Relaxed structures: R-3c LaCuO3(01-12) on Pm-3m Po(100)

2 cells of LaCuO3(01-12) on 5 of Po(100), with [20-2-1] along [012]; the film is strained by −2.9% and −4.2% in the plane and +3.9% along its normal. The learned potential PET-MAD placed the film on the substrate, for up to three pairs of terminations. DFT then relaxed up to 6 Å on each side of the interface, with the rest of the substrate held and the rest of the film rigid, and the same atoms of each slab alone.

The interface (12 Cu, 12 La, 36 O and 20 Po atoms), relaxed in r2SCAN+rVV10:
80
Lattice="3.3151 6.6302 0 -6.6302 3.3151 0 0 0 36" pbc="T T F"
Po -3.326 3.278 6.507
Po -0.011 3.278 6.507
Po -3.326 6.593 6.507
Po -0.011 6.593 6.507
Po -3.326 9.908 6.507
Po -3.31 3.299 9.943
Po 0.005 3.299 9.943
Po -3.31 6.614 9.943
Po 0.005 6.614 9.943
Po -3.31 9.929 9.943
Po -3.214 3.384 13.153
Po 0.113 3.355 13.233
Po 0.078 6.675 13.215
Po -6.523 3.376 13.292
Po -3.247 6.724 13.303
Po -3.153 3.614 16.34
Po 0.28 6.875 16.415
Po -6.528 3.427 16.561
Po -3.091 6.748 16.656
Po -0.099 3.777 17.453
O -0.959 2.264 18.64
O -3.028 9.782 18.748
O -1.309 4.814 18.8
O -2.671 7.11 18.753
O 1.274 3.469 19.082
Cu -2.576 3.317 19.176
Cu -5.806 4.908 19.173
Cu 2.486 4.987 19.15
Cu -0.779 6.678 19.152
O 0.951 5.991 19.54
O -3.485 1.75 19.592
O -4.098 4.331 19.614
O -1.094 6.612 21.245
O -3.939 8.35 21.243
La -1.716 0.912 21.253
O 0.574 1.761 21.256
La -4.966 2.563 21.268
O -2.23 3.475 21.252
La 0.034 4.259 21.273
La -3.353 5.837 21.31
O -3.087 1.649 23.119
O -4.298 4.009 23.112
O 0.676 5.668 23.124
Cu 0.782 1.785 23.247
Cu -2.498 3.441 23.246
Cu 2.475 5.098 23.245
O -4.74 6.619 23.167
Cu -0.871 6.751 23.245
O -0.301 0.263 23.378
O -0.725 2.886 23.438
O -1.958 5.234 23.398
O -2.377 7.853 23.426
La -1.693 1.011 25.212
O 0.896 1.851 25.239
La -5.02 2.665 25.214
O -2.618 3.448 25.238
La -0.047 4.322 25.214
O 2.355 5.105 25.238
La -3.351 5.984 25.212
O -0.762 6.824 25.239
O -1.008 2.401 27.249
O -6.397 3.366 27.248
O -1.425 5.023 27.248
O -2.666 7.373 27.249
Cu 0.793 1.851 27.283
Cu -2.538 3.503 27.283
Cu 2.435 5.161 27.283
Cu -0.865 6.824 27.283
O -3.643 1.99 27.382
O 1.329 3.647 27.382
O -4.044 4.618 27.386
O 0.929 6.276 27.386
La -1.675 1.071 29.123
La -5.064 2.706 29.12
La -0.091 4.364 29.12
La -3.333 6.044 29.123
O 0.684 1.799 29.578
O -2.423 3.526 29.578
O 2.549 5.183 29.578
O -0.973 6.771 29.578

The strained slab of R-3c LaCuO3(01-12) alone (12 Cu, 12 La and 36 O atoms), relaxed in r2SCAN+rVV10:
60
Lattice="3.3151 6.6302 0 -6.6302 3.3151 0 0 0 24" pbc="T T F"
Cu 0.821 1.778 6.76
Cu -2.493 3.436 6.76
Cu 2.48 5.094 6.76
Cu -0.837 6.751 6.76
O 0.028 0.104 7.07
O -3.353 1.794 7.088
O -0.855 2.571 7.071
O 1.62 3.452 7.088
O -4.137 4.295 7.089
O -1.63 5.076 7.07
O 0.836 5.952 7.089
O -2.512 7.544 7.071
La -1.666 0.947 8.81
La -4.979 2.606 8.81
La -0.006 4.263 8.81
La -3.324 5.92 8.81
O 0.772 1.778 9.064
O -2.452 3.465 9.063
O 2.521 5.122 9.063
O -0.885 6.75 9.064
O -3.008 1.638 10.917
Cu 0.823 1.8 10.944
Cu -2.507 3.453 10.944
O -4.318 3.963 10.916
Cu 2.466 5.11 10.944
O 0.655 5.621 10.916
O -4.665 6.61 10.917
Cu -0.834 6.772 10.944
O -0.306 0.288 11.051
O -0.697 2.919 11.054
O -1.963 5.261 11.051
O -2.354 7.892 11.054
La -1.677 1.002 12.869
O 0.912 1.842 12.896
La -5.003 2.656 12.871
O -2.601 3.439 12.895
La -0.031 4.313 12.871
O 2.372 5.096 12.895
La -3.334 5.975 12.869
O -0.746 6.815 12.896
Cu 0.809 1.843 14.94
O -0.992 2.392 14.906
O -6.381 3.357 14.905
Cu -2.521 3.495 14.94
O -1.408 5.014 14.905
Cu 2.451 5.152 14.94
Cu -0.848 6.815 14.94
O -2.649 7.364 14.906
O -3.627 1.981 15.039
O 1.346 3.638 15.039
O -4.027 4.609 15.043
O 0.946 6.267 15.043
La -1.659 1.062 16.78
La -5.047 2.697 16.777
La -0.074 4.355 16.777
La -3.316 6.035 16.78
O 0.701 1.79 17.235
O -2.407 3.517 17.235
O 2.566 5.175 17.235
O -0.957 6.762 17.235

The interface (12 Cu, 12 La, 36 O and 20 Po atoms), relaxed in r2SCAN+rVV10:
80
Lattice="3.3151 6.6302 0 -6.6302 3.3151 0 0 0 38.4" pbc="T T F"
Po -3.326 3.278 7.518
Po -0.011 3.278 7.518
Po -3.326 6.593 7.518
Po -0.011 6.593 7.518
Po -3.326 9.908 7.518
Po -3.31 3.299 10.954
Po 0.005 3.299 10.954
Po -3.31 6.614 10.954
Po 0.005 6.614 10.954
Po -3.31 9.929 10.954
Po 0.026 0.076 14.145
Po 0.058 3.4 14.13
Po -3.245 6.689 14.133
Po -3.275 3.358 14.152
Po 0.057 6.707 14.483
Po 0.093 3.449 17.505
Po -6.484 3.486 17.503
Po -3.185 3.541 17.481
Po -3.257 6.836 17.487
Po 0.096 6.821 17.779
O 0.071 6.873 20.104
O -1.72 3.549 20.572
O -4.906 5.221 20.638
O -3.355 8.54 20.577
La -0.785 1.092 20.93
La -4.15 2.731 20.926
La 0.926 4.356 20.93
La -2.477 5.964 20.927
O -0.548 5.131 22.578
O -1.725 7.456 22.568
O -2.724 2.003 22.681
O -0.1 2.525 22.655
O -5.562 3.447 22.667
Cu -1.633 3.568 22.719
O 1.774 6.316 22.691
Cu 0.018 6.88 22.745
Cu -3.286 8.54 22.72
O -3.169 4.616 22.773
Cu -4.953 5.224 22.756
O -4.338 7.007 22.762
La -0.815 1.075 24.835
La -4.108 2.745 24.837
O -1.56 3.609 24.766
La 0.854 4.401 24.838
O -5.038 5.223 24.76
La -2.474 6.058 24.84
O -0.068 6.884 24.826
O -3.219 8.583 24.765
O -2.199 1.812 26.613
O -3.44 4.163 26.606
O 1.533 5.821 26.606
O -3.857 6.785 26.613
Cu -1.638 3.61 26.75
Cu -4.97 5.262 26.75
Cu 0.002 6.92 26.75
Cu -3.296 8.582 26.75
O 0.168 3.093 26.779
O -6.104 3.765 26.772
O -1.132 5.422 26.772
O -1.489 8.066 26.779
O -1.704 3.595 28.618
O -4.905 5.284 28.617
O 0.067 6.942 28.617
O -3.362 8.567 28.618
La -0.826 1.142 28.889
La -4.144 2.799 28.89
La 0.828 4.457 28.89
La -2.483 6.115 28.889
O -2.522 1.986 30.618
O -0.009 2.768 30.59
O -5.765 3.608 30.59
O -3.289 4.495 30.623
O -0.793 5.266 30.59
O 1.684 6.152 30.623
O -4.18 6.959 30.618
O -1.667 7.74 30.59
Cu -1.652 3.625 30.914
Cu -4.969 5.282 30.914
Cu 0.004 6.94 30.914
Cu -3.31 8.598 30.914

The strained slab of R-3c LaCuO3(01-12) alone (12 Cu, 12 La and 36 O atoms), relaxed in r2SCAN+rVV10:
60
Lattice="3.3151 6.6302 0 -6.6302 3.3151 0 0 0 24" pbc="T T F"
O -1.731 3.587 6.798
O -4.861 5.3 6.799
O 0.112 6.957 6.797
O -3.386 8.563 6.798
La -0.815 1.04 7.249
La -4.076 2.713 7.25
La -2.471 6.006 7.249
La 0.904 4.375 7.25
O -1.756 7.474 8.947
O -0.099 2.502 8.951
O -5.518 3.458 8.957
O -0.545 5.115 8.955
O -2.708 2.053 9.082
Cu -1.623 3.585 9.058
O -3.162 4.665 9.089
Cu -4.949 5.24 9.059
O 1.81 6.322 9.087
Cu 0.023 6.897 9.058
O -4.365 7.027 9.084
Cu -3.28 8.558 9.058
O -1.552 3.634 11.123
O -5.035 5.243 11.124
O -0.063 6.901 11.123
O -3.209 8.606 11.123
La -0.811 1.103 11.166
La -4.108 2.768 11.167
La 0.864 4.425 11.167
La -2.469 6.077 11.166
O -3.435 4.185 12.943
O 1.538 5.842 12.943
O -2.195 1.833 12.95
O -3.852 6.806 12.95
O 0.173 3.114 13.117
Cu -1.634 3.631 13.087
O -6.099 3.786 13.109
Cu -4.965 5.284 13.087
O -1.127 5.444 13.109
Cu 0.007 6.941 13.087
O -1.484 8.087 13.117
Cu -3.291 8.604 13.087
O -1.7 3.616 14.955
O -4.901 5.306 14.955
O 0.072 6.963 14.955
O -3.357 8.589 14.955
La -0.821 1.164 15.226
La -4.139 2.82 15.227
La 0.833 4.478 15.227
La -2.479 6.136 15.226
O -0.004 2.789 16.927
O -5.761 3.63 16.927
O -0.788 5.287 16.927
O -1.662 7.762 16.927
O -2.518 2.007 16.956
O -3.284 4.516 16.96
O 1.689 6.174 16.96
O -4.175 6.98 16.956
Cu -1.647 3.647 17.251
Cu -4.964 5.304 17.251
Cu 0.009 6.961 17.251
Cu -3.305 8.619 17.251
